Relaxed surfaces of As3Rh20P8 (P4/mmm)

Miller indices refer to the conventional cell with roughly a = 3.9 Å, c = 30.4 Å. A slab's termination, or an adsorbate's site, needn't be the most stable one. Unless it was free, the lattice is the bulk crystal's, which may come from another functional.

A (001) slab (3 As, 8 P and 20 Rh atoms), relaxed in r2SCAN:
31
Lattice="3.9091 0 0 0 3.9091 0 0 0 42.0688" pbc="T T F"
As 0 0 7.167
Rh 1.955 0 8.577
Rh 0 1.955 8.577
P 1.955 1.955 9.953
Rh 1.955 0 11.338
Rh 0 1.955 11.338
P 0 0 12.709
Rh 1.955 0 14.084
Rh 0 1.955 14.084
P 1.955 1.955 15.457
Rh 1.955 0 16.828
Rh 0 1.955 16.828
P 0 0 18.209
Rh 1.955 0 19.565
Rh 0 1.955 19.565
As 1.955 1.955 21.034
Rh 1.955 0 22.504
Rh 0 1.955 22.504
P 0 0 23.86
Rh 1.955 0 25.241
Rh 0 1.955 25.241
P 1.955 1.955 26.612
Rh 1.955 0 27.985
Rh 0 1.955 27.985
P 0 0 29.36
Rh 1.955 0 30.73
Rh 0 1.955 30.73
P 1.955 1.955 32.116
Rh 1.955 0 33.492
Rh 0 1.955 33.492
As 0 0 34.902

A (100) slab (9 As, 24 P and 60 Rh atoms), relaxed in r2SCAN with the first 31 atoms held:
93
Lattice="3.9091 0 0 0 30.3013 0 0 0 24.1127" pbc="T T F"
Rh 0 2.693 11.079
P 1.955 4.062 11.079
Rh 0 5.454 11.079
Rh 0 8.2 11.079
P 1.955 9.574 11.079
Rh 0 10.943 11.079
Rh 0 13.681 11.079
As 1.955 15.151 11.079
Rh 0 16.62 11.079
Rh 0 19.358 11.079
P 1.955 20.728 11.079
Rh 0 22.101 11.079
Rh 0 24.847 11.079
P 1.955 26.239 11.079
Rh 0 27.608 11.079
As 0 1.286 13.034
Rh 1.955 2.693 13.034
Rh 1.955 5.454 13.034
P 0 6.82 13.034
Rh 1.955 8.2 13.034
Rh 1.955 10.943 13.034
P 0 12.325 13.034
Rh 1.955 13.681 13.034
Rh 1.955 16.62 13.034
P 0 17.977 13.034
Rh 1.955 19.358 13.034
Rh 1.955 22.101 13.034
P 0 23.481 13.034
Rh 1.955 24.847 13.034
Rh 1.955 27.608 13.034
As 0 29.015 13.034
As 1.955 15.151 7.036
Rh 0 2.868 7.206
P 1.955 4.145 7.24
Rh 0 8.268 7.242
P 1.955 9.624 7.242
Rh 0 10.996 7.241
Rh 0 13.706 7.184
Rh 0 16.596 7.184
Rh 0 19.305 7.241
P 1.955 20.677 7.242
Rh 0 22.033 7.242
P 1.955 26.157 7.24
Rh 0 27.433 7.206
Rh 0 5.561 7.258
Rh 0 24.74 7.258
As 0 1.322 9.046
As 0 28.979 9.046
Rh 1.955 2.711 9.137
P 0 6.862 9.133
Rh 1.955 8.228 9.147
P 0 12.371 9.108
Rh 1.955 13.719 9.089
Rh 1.955 16.582 9.089
P 0 17.93 9.108
Rh 1.955 22.073 9.147
P 0 23.439 9.133
Rh 1.955 27.591 9.137
Rh 1.955 5.487 9.162
Rh 1.955 10.976 9.155
Rh 1.955 19.325 9.155
Rh 1.955 24.814 9.162
Rh 0 5.431 14.948
Rh 0 24.87 14.948
Rh 0 2.659 14.995
P 1.955 4.038 14.993
Rh 0 8.195 14.956
P 1.955 9.569 14.995
Rh 0 10.941 14.964
Rh 0 13.686 14.995
Rh 0 16.616 14.995
Rh 0 19.36 14.964
P 1.955 20.732 14.995
Rh 0 22.107 14.956
P 1.955 26.263 14.993
Rh 0 27.642 14.995
As 1.955 15.151 15.058
Rh 1.955 2.652 16.879
Rh 1.955 5.441 16.86
P 0 6.798 16.851
Rh 1.955 8.176 16.861
Rh 1.955 10.935 16.868
P 0 12.316 16.892
P 0 17.986 16.892
Rh 1.955 19.366 16.868
Rh 1.955 22.126 16.861
P 0 23.504 16.851
Rh 1.955 24.86 16.86
Rh 1.955 27.649 16.879
As 0 1.284 16.983
Rh 1.955 13.666 16.968
Rh 1.955 16.635 16.968
As 0 29.017 16.983

A (111) slab (12 As, 32 P and 80 Rh atoms), relaxed in r2SCAN:
124
Lattice="5.5283 0 0 2.7641 30.4271 0 0 0 25.1171" pbc="T T F"
Rh 6.641 16.757 7.313
Rh 3.858 17.318 7.398
P 2.809 3.781 7.608
Rh 1.811 19.265 7.65
P 5.559 6.674 7.749
Rh 4.576 19.86 7.745
Rh 6.57 21.768 7.905
As 0.076 0.533 8.002
P 2.794 9.508 7.982
Rh 3.858 22.436 7.978
Rh 7.336 24.319 8.123
As 2.792 15.265 8.247
Rh 4.524 25.118 8.245
Rh 6.628 26.948 8.201
P 5.557 12.337 8.294
Rh 1.414 2.384 8.731
Rh 4.215 2.366 8.727
Rh 1.427 5.202 8.783
Rh 4.183 5.194 8.798
P 5.559 18.012 8.803
Rh 2.983 28.807 8.778
Rh 1.41 8.007 8.991
Rh 4.176 8.001 8.996
P 2.823 20.709 9.092
As 5.348 28.683 9.237
Rh 1.413 10.798 9.265
Rh 4.175 10.794 9.267
P 5.551 23.371 9.288
P 2.754 26.02 9.422
Rh 1.437 13.595 9.519
Rh 4.141 13.589 9.518
Rh 4.171 16.449 9.936
As 2.804 0.846 9.988
Rh 6.958 16.444 9.96
P 5.564 3.711 10.136
P 2.796 6.49 10.276
Rh 4.179 19.173 10.33
Rh 6.949 19.162 10.322
P 5.557 9.281 10.523
Rh 4.188 21.89 10.609
Rh 6.943 21.884 10.581
P 2.79 12.078 10.793
Rh 4.182 24.6 10.822
Rh 6.949 24.616 10.775
Rh 4.08 27.323 10.799
Rh 6.851 27.417 10.818
As 5.559 14.844 11.125
Rh 1.42 2.236 11.461
Rh 4.171 2.233 11.458
Rh 1.41 5.013 11.532
P 2.799 17.629 11.517
Rh 4.163 5.005 11.554
Rh 1.422 7.779 11.734
Rh 4.186 7.769 11.747
P 5.564 20.383 11.843
Rh 1.403 10.536 12.01
Rh 4.17 10.529 12.014
P 2.794 23.138 12.077
P 5.556 25.923 12.188
Rh 1.424 13.261 12.346
Rh 4.173 13.255 12.338
As 2.767 28.645 12.311
Rh 4.188 16.148 12.716
Rh 6.937 16.155 12.723
As 5.531 0.765 12.75
P 2.792 3.486 12.874
P 5.559 6.272 12.984
Rh 6.934 18.881 13.047
Rh 4.167 18.873 13.051
P 2.8 9.026 13.219
Rh 4.186 21.631 13.327
Rh 6.95 21.64 13.314
P 5.564 11.781 13.544
Rh 4.175 24.396 13.529
Rh 6.927 24.404 13.508
Rh 4.184 27.174 13.601
Rh 6.935 27.176 13.603
As 2.795 14.565 13.936
Rh 4.087 1.993 14.244
Rh 1.417 4.81 14.239
Rh 1.316 2.086 14.263
Rh 4.185 4.793 14.287
P 5.555 17.331 14.268
Rh 1.424 7.519 14.452
Rh 4.179 7.526 14.48
P 2.793 20.129 14.538
Rh 1.415 10.237 14.731
Rh 4.185 10.247 14.739
P 5.56 22.919 14.785
P 2.8 25.699 14.925
Rh 1.407 12.96 15.125
Rh 4.194 12.966 15.101
As 5.568 28.563 15.073
Rh 4.201 15.814 15.543
Rh 6.905 15.82 15.544
P 5.518 3.39 15.639
As 2.584 0.726 15.825
P 2.787 6.039 15.774
Rh 4.177 18.612 15.797
Rh 6.939 18.615 15.795
P 5.587 8.7 15.969
Rh 4.174 21.402 16.071
Rh 6.94 21.408 16.065
Rh 0.218 0.602 16.284
P 2.794 11.397 16.258
Rh 4.191 24.207 16.278
Rh 6.947 24.216 16.263
Rh 4.178 27.025 16.33
Rh 6.979 27.044 16.334
Rh 1.759 4.292 16.816
As 5.556 14.144 16.814
P 2.793 17.073 16.767
Rh 3.864 2.461 16.86
Rh 4.572 5.09 16.938
Rh 1.094 6.973 17.084
P 5.558 19.902 17.079
As 2.84 28.876 17.06
Rh 3.806 7.641 17.156
Rh 1.812 9.549 17.316
P 2.795 22.735 17.312
Rh 4.575 10.144 17.411
P 5.573 25.628 17.453
Rh 6.622 12.091 17.664
Rh 3.877 12.652 17.748

A (102) slab (9 As, 24 P and 60 Rh atoms), relaxed in r2SCAN:
93
Lattice="3.9091 0 0 0 31.2937 0 0 0 28.1348" pbc="T T F"
Rh 0 2.348 7.199
P 1.955 3.579 7.541
Rh 0 4.928 7.937
As 0 0.401 8.581
Rh 0 7.541 8.619
Rh 1.955 16.251 8.765
Rh 1.955 1.716 9.025
P 1.955 8.85 8.964
P 0 17.484 9.186
Rh 0 10.184 9.304
Rh 1.955 18.815 9.58
Rh 1.955 4.373 9.764
Rh 0 12.822 9.923
P 0 5.697 10.085
As 1.955 14.238 10.14
Rh 1.955 21.43 10.27
Rh 1.955 7.021 10.453
Rh 0 15.636 10.62
P 0 22.761 10.637
Rh 0 1.127 10.9
Rh 1.955 24.058 10.97
Rh 1.955 9.674 11.153
P 1.955 2.459 11.253
Rh 0 18.282 11.405
P 0 11.028 11.46
Rh 0 3.821 11.592
Rh 1.955 26.698 11.596
P 1.955 19.618 11.74
As 0 28.023 11.731
Rh 1.955 12.335 11.778
Rh 0 20.936 12.116
Rh 0 6.491 12.306
As 0 30.505 12.433
Rh 1.955 15.112 12.497
P 1.955 7.834 12.663
Rh 1.955 0.597 12.78
Rh 0 23.604 12.829
P 0 16.418 12.872
Rh 0 9.155 13.008
P 1.955 24.959 13.147
Rh 1.955 17.761 13.254
Rh 1.955 3.306 13.461
Rh 0 26.314 13.454
Rh 0 11.791 13.702
P 0 4.64 13.806
Rh 1.955 20.428 13.968
As 1.955 13.205 14.067
Rh 1.955 5.983 14.167
P 0 21.77 14.329
Rh 0 14.619 14.433
Rh 0 0.097 14.681
Rh 1.955 23.104 14.674
Rh 1.955 8.649 14.881
P 1.955 1.452 14.988
Rh 0 17.255 15.127
Rh 0 2.807 15.305
P 0 9.993 15.262
Rh 1.955 25.813 15.355
P 1.955 18.576 15.472
Rh 1.955 11.298 15.638
As 0 27.199 15.702
Rh 0 19.92 15.828
Rh 0 5.475 16.018
P 1.955 6.793 16.395
Rh 1.955 14.075 16.356
As 0 29.681 16.404
Rh 0 22.59 16.543
Rh 1.955 31.006 16.539
Rh 0 8.128 16.73
P 0 15.383 16.675
P 1.955 23.952 16.882
Rh 1.955 16.736 16.981
Rh 1.955 2.353 17.165
Rh 0 25.284 17.235
P 0 3.65 17.497
Rh 0 10.775 17.515
Rh 1.955 19.389 17.682
Rh 1.955 4.981 17.865
As 1.955 12.172 17.995
P 0 20.713 18.049
Rh 0 13.589 18.212
Rh 1.955 22.037 18.371
Rh 1.955 7.596 18.555
Rh 0 16.226 18.831
P 0 8.927 18.949
Rh 1.955 24.695 19.11
P 1.955 17.56 19.171
Rh 1.955 10.16 19.37
Rh 0 18.87 19.516
As 0 26.009 19.554
Rh 0 21.482 20.198
P 1.955 22.832 20.594
Rh 0 24.062 20.936

A (101) slab (9 As, 24 P and 60 Rh atoms), relaxed in r2SCAN:
93
Lattice="3.9091 0 0 0 30.5524 0 0 0 25.5948" pbc="T T F"
Rh 1.955 16.607 7.153
Rh 0 2.558 7.391
P 0 17.882 7.413
P 1.955 3.817 7.584
Rh 1.955 19.255 7.632
Rh 0 5.232 7.777
Rh 1.955 21.941 7.984
Rh 0 7.929 8.105
P 0 23.299 8.166
P 1.955 9.276 8.288
Rh 1.955 24.644 8.321
Rh 0 10.642 8.455
Rh 1.955 27.361 8.63
As 0 28.709 8.639
Rh 0 13.348 8.737
As 1.955 14.783 8.769
As 0 0.754 9.003
Rh 0 16.229 9.069
Rh 1.955 2.147 9.271
Rh 0 18.955 9.511
Rh 1.955 4.921 9.653
P 1.955 20.324 9.673
P 0 6.296 9.799
Rh 0 21.675 9.875
Rh 1.955 7.65 9.993
Rh 0 24.412 10.227
Rh 1.955 10.382 10.352
P 1.955 25.789 10.362
P 0 11.768 10.485
Rh 0 27.169 10.511
Rh 1.955 13.105 10.638
Rh 1.955 15.955 10.995
Rh 0 1.898 11.175
P 0 17.299 11.204
P 1.955 3.259 11.364
Rh 1.955 18.678 11.413
Rh 0 4.657 11.547
Rh 1.955 21.41 11.778
Rh 0 7.394 11.902
P 0 22.79 11.961
P 1.955 8.766 12.083
Rh 1.955 24.144 12.129
Rh 0 10.124 12.26
Rh 1.955 26.887 12.457
Rh 0 12.827 12.614
As 0 28.272 12.652
As 1.955 14.276 12.797
As 0 0.28 12.943
Rh 0 15.725 12.981
Rh 1.955 1.665 13.138
Rh 0 18.428 13.335
Rh 1.955 4.407 13.466
P 1.955 19.785 13.512
P 0 5.762 13.634
Rh 0 21.157 13.692
Rh 1.955 7.142 13.817
Rh 0 23.895 14.048
Rh 1.955 9.874 14.181
P 1.955 25.292 14.231
P 0 11.253 14.391
Rh 0 26.654 14.42
Rh 1.955 12.597 14.6
Rh 1.955 15.447 14.957
Rh 0 1.383 15.084
P 0 16.784 15.11
P 1.955 2.762 15.233
Rh 1.955 18.17 15.243
Rh 0 4.14 15.368
Rh 1.955 20.901 15.602
Rh 0 6.877 15.72
P 0 22.256 15.796
P 1.955 8.228 15.922
Rh 1.955 23.631 15.942
Rh 0 9.597 16.084
Rh 1.955 26.405 16.324
Rh 0 12.322 16.526
As 0 27.798 16.592
As 1.955 13.769 16.826
Rh 0 15.204 16.858
Rh 1.955 1.191 16.964
As 0 30.395 16.956
Rh 0 17.91 17.14
Rh 1.955 3.908 17.274
P 1.955 19.276 17.307
P 0 5.253 17.429
Rh 0 20.622 17.49
Rh 1.955 6.611 17.611
Rh 0 23.32 17.818
Rh 1.955 9.297 17.963
P 1.955 24.734 18.011
P 0 10.67 18.182
Rh 0 25.994 18.204
Rh 1.955 11.944 18.442

A (102) slab (9 As, 24 P and 60 Rh atoms), relaxed in r2SCAN:
93
Lattice="3.9091 0 0 0 31.2937 0 0 0 25.383" pbc="T T F"
As 0 0.632 7.261
Rh 0 7.418 7.332
Rh 1.955 16.15 7.331
Rh 0 24.278 7.605
Rh 1.955 1.855 7.742
P 1.955 8.742 7.662
P 0 17.386 7.734
P 1.955 25.682 7.931
Rh 0 10.061 7.979
Rh 1.955 18.729 8.098
Rh 0 26.906 8.208
Rh 1.955 4.408 8.457
Rh 0 12.722 8.538
As 1.955 14.156 8.733
P 0 5.666 8.801
Rh 1.955 21.382 8.763
P 0 22.659 9.147
Rh 1.955 6.993 9.184
Rh 0 15.554 9.192
Rh 1.955 23.993 9.494
Rh 0 1.17 9.565
Rh 1.955 9.649 9.843
Rh 0 18.214 9.932
P 1.955 2.517 9.965
P 0 10.986 10.119
Rh 1.955 26.692 10.124
Rh 0 3.83 10.3
P 1.955 19.556 10.25
As 0 28.051 10.32
Rh 1.955 12.309 10.415
Rh 0 20.866 10.626
Rh 0 6.487 11.032
Rh 1.955 15.077 11.083
As 0 30.576 11.12
Rh 0 23.541 11.348
Rh 1.955 0.652 11.446
P 1.955 7.839 11.376
P 0 16.381 11.434
Rh 0 9.151 11.709
P 1.955 24.93 11.694
Rh 1.955 17.733 11.793
Rh 0 26.25 12.015
Rh 1.955 3.343 12.179
Rh 0 11.793 12.349
P 0 4.676 12.532
Rh 1.955 20.4 12.484
As 1.955 13.205 12.692
Rh 1.955 6.011 12.899
P 0 21.734 12.851
Rh 0 14.618 13.034
Rh 1.955 23.068 13.204
Rh 0 0.161 13.368
Rh 1.955 8.678 13.59
P 1.955 1.481 13.689
Rh 0 17.26 13.674
P 0 10.029 13.949
Rh 1.955 25.758 13.937
Rh 0 2.87 14.035
P 1.955 18.572 14.007
Rh 1.955 11.334 14.3
As 0 27.128 14.263
Rh 0 19.923 14.351
Rh 0 5.545 14.757
Rh 1.955 14.102 14.968
P 1.955 6.855 15.133
Rh 0 22.58 15.083
As 0 29.654 15.063
P 0 15.424 15.264
Rh 1.955 31.012 15.259
P 1.955 23.894 15.418
Rh 0 8.197 15.451
Rh 1.955 16.762 15.54
Rh 0 25.241 15.818
Rh 1.955 2.417 15.889
P 0 3.752 16.236
Rh 0 10.857 16.191
Rh 1.955 19.417 16.199
Rh 1.955 5.029 16.62
P 0 20.745 16.582
As 1.955 12.255 16.65
Rh 0 13.689 16.845
Rh 1.955 22.002 16.926
Rh 0 30.798 17.175
Rh 1.955 7.681 17.285
Rh 0 16.35 17.404
P 1.955 0.728 17.452
P 0 9.025 17.649
Rh 1.955 24.556 17.641
P 1.955 17.668 17.721
Rh 0 2.132 17.778
Rh 1.955 10.261 18.052
Rh 0 18.992 18.051
As 0 25.779 18.122

A (110) slab (12 As, 32 P and 80 Rh atoms), relaxed in r2SCAN with the first 51 atoms held:
124
Lattice="5.5283 0 0 0 30.3013 0 0 0 25.3965" pbc="T T F"
Rh 1.382 2.693 11.316
Rh 4.146 2.693 11.316
Rh 1.382 5.454 11.316
Rh 4.146 5.454 11.316
Rh 1.382 8.2 11.316
Rh 4.146 8.2 11.316
Rh 1.382 10.943 11.316
Rh 4.146 10.943 11.316
Rh 1.382 13.681 11.316
Rh 4.146 13.681 11.316
Rh 1.382 16.62 11.316
Rh 4.146 16.62 11.316
Rh 1.382 19.358 11.316
Rh 4.146 19.358 11.316
Rh 1.382 22.101 11.316
Rh 4.146 22.101 11.316
Rh 1.382 24.847 11.316
Rh 4.146 24.847 11.316
Rh 1.382 27.608 11.316
Rh 4.146 27.608 11.316
As 2.764 1.286 12.698
P 0 4.062 12.698
P 2.764 6.82 12.698
P 0 9.574 12.698
P 2.764 12.325 12.698
As 0 15.151 12.698
P 2.764 17.977 12.698
P 0 20.728 12.698
P 2.764 23.481 12.698
P 0 26.239 12.698
As 2.764 29.015 12.698
Rh 1.382 2.693 14.08
Rh 4.146 2.693 14.08
Rh 1.382 5.454 14.08
Rh 4.146 5.454 14.08
Rh 1.382 8.2 14.08
Rh 4.146 8.2 14.08
Rh 1.382 10.943 14.08
Rh 4.146 10.943 14.08
Rh 1.382 13.681 14.08
Rh 4.146 13.681 14.08
Rh 1.382 16.62 14.08
Rh 4.146 16.62 14.08
Rh 1.382 19.358 14.08
Rh 4.146 19.358 14.08
Rh 1.382 22.101 14.08
Rh 4.146 22.101 14.08
Rh 1.382 24.847 14.08
Rh 4.146 24.847 14.08
Rh 1.382 27.608 14.08
Rh 4.146 27.608 14.08
As 0 15.14 7.311
P 0 9.571 7.548
P 0 20.7 7.547
P 0 26.177 7.519
Rh 1.454 2.826 8.607
Rh 4.074 2.826 8.607
Rh 1.41 8.169 8.601
Rh 4.118 8.169 8.601
Rh 1.403 10.972 8.608
Rh 4.125 10.972 8.608
Rh 1.397 13.667 8.563
Rh 4.131 13.667 8.563
Rh 1.394 16.616 8.564
Rh 4.134 16.616 8.564
Rh 1.404 19.302 8.608
Rh 4.125 19.302 8.608
Rh 1.404 22.098 8.609
Rh 4.124 22.098 8.609
Rh 1.4 24.786 8.615
Rh 4.128 24.786 8.615
Rh 1.433 27.546 8.587
Rh 4.095 27.546 8.587
Rh 1.397 5.477 8.672
Rh 4.131 5.477 8.672
As 0 1.38 9.82
P 0 6.822 9.911
P 2.764 9.574 9.918
P 0 12.355 9.905
As 2.764 15.144 9.895
P 0 17.932 9.907
P 2.764 20.709 9.917
P 0 23.46 9.93
P 2.764 26.212 9.948
As 0 28.995 9.866
P 2.764 4.094 9.967
As 0 1.259 15.46
P 2.764 4.038 15.456
P 0 6.811 15.462
P 2.764 9.574 15.467
P 0 12.334 15.483
As 2.764 15.149 15.51
P 0 17.963 15.482
P 2.764 20.726 15.471
P 0 23.487 15.476
P 2.764 26.248 15.463
As 0 29.006 15.487
Rh 1.394 2.64 16.849
Rh 4.134 2.64 16.849
Rh 1.359 8.213 16.783
Rh 4.169 8.213 16.783
Rh 1.361 10.923 16.784
Rh 4.168 10.923 16.784
Rh 1.33 13.726 16.839
Rh 4.198 13.726 16.839
Rh 1.33 16.569 16.84
Rh 4.198 16.569 16.84
Rh 1.36 19.371 16.784
Rh 4.168 19.371 16.784
Rh 1.36 22.079 16.782
Rh 4.168 22.079 16.782
Rh 1.357 24.883 16.791
Rh 4.171 24.883 16.791
Rh 1.373 27.592 16.796
Rh 4.155 27.592 16.796
Rh 1.382 5.42 16.852
Rh 4.146 5.42 16.852
P 2.764 12.323 17.845
P 2.764 17.969 17.848
P 2.764 23.485 17.841
P 2.764 6.894 17.921
P 0 4.006 18.015
As 2.764 28.994 18.044
As 2.764 1.135 18.061

A (113) slab (12 As, 32 P and 80 Rh atoms), relaxed in r2SCAN with the first 53 atoms held:
124
Lattice="5.5283 0 0 2.7641 31.4155 0 0 0 27.4641" pbc="T T F"
Rh 1.382 3.437 11.537
Rh 4.146 3.437 11.537
P 5.528 19.263 11.569
Rh 1.382 14.936 11.818
Rh 4.146 14.936 11.818
As 5.528 30.467 11.77
P 5.528 10.428 12.017
Rh 4.146 26.264 12.052
Rh 6.91 26.264 12.052
Rh 1.382 6.086 12.262
Rh 4.146 6.086 12.262
P 2.764 21.919 12.296
P 5.528 1.729 12.502
Rh 4.146 17.577 12.541
Rh 6.91 17.577 12.541
As 2.764 13.154 12.763
Rh 1.382 8.731 12.986
Rh 4.146 8.731 12.986
P 5.528 24.579 13.024
P 2.764 4.389 13.23
Rh 4.146 20.223 13.265
Rh 6.91 20.223 13.265
Rh 1.382 0.044 13.474
Rh 4.146 0.044 13.474
P 5.528 15.88 13.509
Rh 1.382 11.372 13.708
Rh 4.146 11.372 13.708
As 2.764 27.256 13.757
P 5.528 7.045 13.957
Rh 4.146 22.871 13.989
Rh 6.91 22.871 13.989
Rh 1.382 2.707 14.203
Rh 4.146 2.707 14.203
P 2.764 18.533 14.235
As 2.764 29.738 14.436
Rh 1.382 14.207 14.484
Rh 4.146 14.207 14.484
P 2.764 9.699 14.683
Rh 4.146 25.535 14.718
Rh 6.91 25.535 14.718
Rh 1.382 5.356 14.928
Rh 4.146 5.356 14.928
P 5.528 21.189 14.962
P 2.764 1 15.168
Rh 4.146 16.847 15.207
Rh 6.91 16.847 15.207
As 5.528 12.424 15.429
Rh 1.382 8.002 15.652
Rh 4.146 8.002 15.652
P 2.764 23.849 15.69
P 5.528 3.66 15.896
Rh 4.146 19.493 15.931
Rh 6.91 19.493 15.931
P 5.528 3.17 7.519
Rh 1.427 1.567 8.201
Rh 4.101 1.567 8.201
Rh 1.401 4.214 8.951
Rh 4.127 4.214 8.951
P 5.528 8.436 8.995
As 2.764 31.243 9.037
Rh 1.414 15.668 9.256
Rh 4.114 15.668 9.256
P 2.764 19.868 9.273
Rh 1.404 6.806 9.649
Rh 4.124 6.806 9.649
P 2.764 2.479 9.859
Rh 4.174 18.245 9.917
Rh 6.883 18.245 9.917
As 5.528 13.852 10.041
Rh 1.406 9.505 10.388
Rh 4.122 9.505 10.388
P 5.528 5.146 10.566
P 2.764 25.147 10.617
Rh 4.165 20.944 10.662
Rh 6.891 20.944 10.662
Rh 1.374 0.763 10.81
Rh 4.155 0.763 10.81
P 2.764 16.582 10.844
Rh 1.375 12.124 11.066
Rh 4.153 12.124 11.066
As 5.528 27.949 11.165
P 2.764 7.799 11.274
Rh 4.165 23.561 11.381
Rh 6.891 23.561 11.381
Rh 4.138 30.743 16.093
Rh 6.919 30.743 16.093
P 2.764 15.105 16.191
Rh 1.394 10.654 16.394
Rh 4.135 10.654 16.394
As 5.528 26.611 16.399
P 2.764 6.304 16.623
Rh 4.147 22.149 16.627
Rh 6.91 22.149 16.627
Rh 1.354 1.951 16.804
Rh 4.174 1.951 16.804
P 5.528 17.794 16.9
As 5.528 29.134 17.028
Rh 1.408 13.411 17.204
Rh 4.12 13.411 17.204
P 5.528 8.958 17.345
Rh 4.151 24.845 17.36
Rh 6.905 24.845 17.36
Rh 1.361 4.647 17.536
Rh 4.167 4.647 17.536
P 2.764 20.444 17.633
Rh 4.127 16.132 17.807
Rh 6.929 16.132 17.807
P 2.764 3.014 18.19
Rh 1.364 7.234 18.246
Rh 4.164 7.234 18.246
As 2.764 11.649 18.223
P 5.528 23.134 18.293
Rh 4.127 18.742 18.527
Rh 6.93 18.742 18.527
P 5.528 14.552 18.563
Rh 1.337 9.877 19.02
Rh 4.191 9.877 19.02
As 2.764 25.714 19.137
Rh 4.124 21.441 19.252
Rh 6.933 21.441 19.252
P 2.764 8.275 19.68
P 5.528 19.823 19.914
Rh 4.192 23.987 19.919
Rh 6.865 23.987 19.919

A (111) slab (12 As, 32 P and 80 Rh atoms), relaxed in r2SCAN with the first 58 atoms held:
124
Lattice="5.5283 0 0 2.7641 30.4271 0 0 0 27.1149" pbc="T T F"
Rh 1.382 2.054 11.175
Rh 4.146 2.054 11.175
P 5.528 17.4 11.187
Rh 1.382 4.804 11.426
Rh 4.146 4.804 11.426
P 2.764 20.14 11.437
Rh 1.382 7.539 11.675
Rh 4.146 7.539 11.675
P 5.528 22.882 11.687
Rh 1.382 10.27 11.924
Rh 4.146 10.27 11.924
P 2.764 25.629 11.937
Rh 1.382 12.997 12.173
Rh 4.146 12.997 12.173
As 5.528 28.393 12.19
As 2.764 0.528 12.423
Rh 4.146 15.924 12.44
Rh 6.91 15.924 12.44
P 5.528 3.292 12.675
Rh 4.146 18.65 12.689
Rh 6.91 18.65 12.689
P 2.764 6.039 12.926
Rh 4.146 21.382 12.938
Rh 6.91 21.382 12.938
P 5.528 8.781 13.176
Rh 4.146 24.116 13.187
Rh 6.91 24.116 13.187
P 2.764 11.52 13.426
Rh 4.146 26.866 13.438
Rh 6.91 26.866 13.438
As 5.528 14.335 13.683
Rh 1.382 1.803 13.927
Rh 4.146 1.803 13.927
P 2.764 17.149 13.939
Rh 1.382 4.553 14.178
Rh 4.146 4.553 14.178
P 5.528 19.889 14.189
Rh 1.382 7.288 14.428
Rh 4.146 7.288 14.428
P 2.764 22.631 14.44
Rh 1.382 10.019 14.677
Rh 4.146 10.019 14.677
P 5.528 25.377 14.69
Rh 1.382 12.746 14.926
Rh 4.146 12.746 14.926
As 2.764 28.142 14.942
As 5.528 0.277 15.176
Rh 4.146 15.672 15.193
Rh 6.91 15.672 15.193
P 2.764 3.041 15.428
Rh 4.146 18.399 15.441
Rh 6.91 18.399 15.441
P 5.528 5.788 15.679
Rh 4.146 21.131 15.69
Rh 6.91 21.131 15.69
P 2.764 8.53 15.929
Rh 4.146 23.865 15.94
Rh 6.91 23.865 15.94
P 5.528 3.793 7.54
P 5.528 9.288 8.049
Rh 1.432 2.335 8.472
Rh 4.097 2.335 8.472
Rh 1.4 5.098 8.742
Rh 4.128 5.098 8.742
Rh 1.402 7.792 8.979
Rh 4.126 7.792 8.979
P 5.528 20.35 9.069
Rh 1.408 10.581 9.226
Rh 4.121 10.581 9.226
Rh 1.339 13.261 9.486
Rh 4.189 13.261 9.486
P 5.528 25.791 9.47
As 2.764 28.633 9.461
As 5.528 0.758 9.64
Rh 4.191 16.181 9.759
Rh 6.865 16.181 9.759
P 2.764 3.558 9.937
Rh 4.118 18.86 9.984
Rh 6.939 18.86 9.984
P 5.528 6.311 10.168
Rh 4.125 21.649 10.25
Rh 6.931 21.649 10.25
P 2.764 9.056 10.406
Rh 4.13 24.357 10.501
Rh 6.927 24.357 10.501
P 5.528 11.809 10.664
Rh 4.134 27.146 10.66
Rh 6.922 27.146 10.66
As 2.764 14.602 10.849
P 5.528 11.297 16.204
Rh 4.155 26.638 16.177
Rh 6.902 26.638 16.177
As 2.764 14.082 16.472
Rh 1.372 1.57 16.638
Rh 4.156 1.57 16.638
P 5.528 16.867 16.711
Rh 1.355 4.274 16.873
Rh 4.173 4.274 16.873
P 2.764 19.634 16.944
Rh 1.361 7.07 17.116
Rh 4.168 7.07 17.116
P 5.528 22.38 17.21
Rh 1.364 9.771 17.368
Rh 4.164 9.771 17.368
P 2.764 25.139 17.408
As 5.528 27.891 17.735
As 2.764 0.161 17.835
Rh 1.369 12.523 17.754
Rh 4.16 12.523 17.754
P 2.764 5.576 18.038
Rh 4.159 15.386 18.015
Rh 6.897 15.386 18.015
Rh 4.165 18.162 18.133
Rh 6.892 18.162 18.133
Rh 4.165 20.865 18.381
Rh 6.891 20.865 18.381
P 2.764 10.97 18.647
Rh 4.171 23.658 18.645
Rh 6.885 23.658 18.645
Rh 4.089 26.322 18.836
Rh 6.967 26.322 18.836
As 5.528 13.83 19.249
P 2.764 16.753 19.177
P 2.764 22.173 19.559
